Relaxed structures: TiMoCu

One point defect at a time was put into TiMoCu: Cu-on-Ti antisite; Ti-on-Cu antisite; Mo-on-Cu antisite. The perfect cell has 24 atoms. Its lattice was held, and the atoms relaxed.

A neutral Cu-on-Ti antisite in TiMoCu (P4/nmm), 24-atom cell, relaxed in r2SCAN (doubtful: the result may have an error that comes from the set-up or the analysis):
{"group": "I4mm", "cell": {"a": 6.272, "c": 17.668}, "sites": [["Cu", "2a", 0, 0, 0.1163], ["Cu", "2a", 0, 0, 0.4662], ["Cu", "2a", 0, 0, 0.9642], ["Cu", "4b", 0, 0.5, 0.4636], ["Cu", "8c", 0.2447, 0.2447, 0.037], ["Mo", "2a", 0, 0, 0.2923], ["Mo", "2a", 0, 0, 0.795], ["Mo", "4b", 0, 0.5, 0.2913], ["Mo", "8c", 0.2499, 0.2499, 0.7075], ["Ti", "2a", 0, 0, 0.6178], ["Ti", "4b", 0, 0.5, 0.1149], ["Ti", "8c", 0.25, 0.25, 0.3827]]}

A neutral Cu-on-Ti antisite in TiMoCu (P4/nmm), 24-atom cell, relaxed in PBEsol (doubtful: the result may have an error that comes from the set-up or the analysis):
{"group": "I4mm", "cell": {"a": 6.233, "c": 17.521}, "sites": [["Cu", "2a", 0, 0, 0.1162], ["Cu", "2a", 0, 0, 0.4661], ["Cu", "2a", 0, 0, 0.9642], ["Cu", "4b", 0, 0.5, 0.4635], ["Cu", "8c", 0.2454, 0.2454, 0.0371], ["Mo", "2a", 0, 0, 0.2925], ["Mo", "2a", 0, 0, 0.7953], ["Mo", "4b", 0, 0.5, 0.2916], ["Mo", "8c", 0.2496, 0.2496, 0.7072], ["Ti", "2a", 0, 0, 0.6179], ["Ti", "4b", 0, 0.5, 0.1151], ["Ti", "8c", 0.2498, 0.2498, 0.3826]]}

A neutral Ti-on-Cu antisite in TiMoCu (P4/nmm), 24-atom cell, relaxed in r2SCAN:
{"group": "I4mm", "cell": {"a": 6.272, "c": 17.668}, "sites": [["Cu", "2a", 0, 0, 0.9631], ["Cu", "4b", 0, 0.5, 0.4629], ["Cu", "8c", 0.2386, 0.2386, 0.037], ["Mo", "2a", 0, 0, 0.2943], ["Mo", "2a", 0, 0, 0.7924], ["Mo", "4b", 0, 0.5, 0.2914], ["Mo", "8c", 0.2492, 0.2492, 0.207], ["Ti", "2a", 0, 0, 0.1203], ["Ti", "2a", 0, 0, 0.4695], ["Ti", "2a", 0, 0, 0.6202], ["Ti", "4b", 0, 0.5, 0.1139], ["Ti", "8c", 0.2472, 0.2472, 0.882]]}

A neutral Ti-on-Cu antisite in TiMoCu (P4/nmm), 24-atom cell, relaxed in PBEsol:
{"group": "I4mm", "cell": {"a": 6.233, "c": 17.521}, "sites": [["Cu", "2a", 0, 0, 0.9628], ["Cu", "4b", 0, 0.5, 0.4629], ["Cu", "8c", 0.2389, 0.2389, 0.0371], ["Mo", "2a", 0, 0, 0.2942], ["Mo", "2a", 0, 0, 0.7927], ["Mo", "4b", 0, 0.5, 0.2916], ["Mo", "8c", 0.2491, 0.2491, 0.2068], ["Ti", "2a", 0, 0, 0.1202], ["Ti", "2a", 0, 0, 0.4687], ["Ti", "2a", 0, 0, 0.62], ["Ti", "4b", 0, 0.5, 0.1141], ["Ti", "8c", 0.2477, 0.2477, 0.8821]]}

A neutral Mo-on-Cu antisite in TiMoCu (P4/nmm), 24-atom cell, relaxed in r2SCAN:
{"group": "I4mm", "cell": {"a": 6.272, "c": 17.668}, "sites": [["Cu", "2a", 0, 0, 0.961], ["Cu", "4b", 0, 0.5, 0.4636], ["Cu", "8c", 0.2362, 0.2362, 0.0372], ["Mo", "2a", 0, 0, 0.2917], ["Mo", "2a", 0, 0, 0.4685], ["Mo", "2a", 0, 0, 0.7913], ["Mo", "4b", 0, 0.5, 0.2912], ["Mo", "8c", 0.25, 0.25, 0.207], ["Ti", "2a", 0, 0, 0.1192], ["Ti", "2a", 0, 0, 0.6165], ["Ti", "4b", 0, 0.5, 0.115], ["Ti", "8c", 0.2476, 0.2476, 0.3838]]}

A neutral Mo-on-Cu antisite in TiMoCu (P4/nmm), 24-atom cell, relaxed in PBEsol:
{"group": "I4mm", "cell": {"a": 6.233, "c": 17.521}, "sites": [["Cu", "2a", 0, 0, 0.9607], ["Cu", "4b", 0, 0.5, 0.4637], ["Cu", "8c", 0.2363, 0.2363, 0.0374], ["Mo", "2a", 0, 0, 0.292], ["Mo", "2a", 0, 0, 0.4675], ["Mo", "2a", 0, 0, 0.7916], ["Mo", "4b", 0, 0.5, 0.2915], ["Mo", "8c", 0.25, 0.25, 0.7068], ["Ti", "2a", 0, 0, 0.1193], ["Ti", "2a", 0, 0, 0.6163], ["Ti", "4b", 0, 0.5, 0.1153], ["Ti", "8c", 0.2474, 0.2474, 0.3838]]}
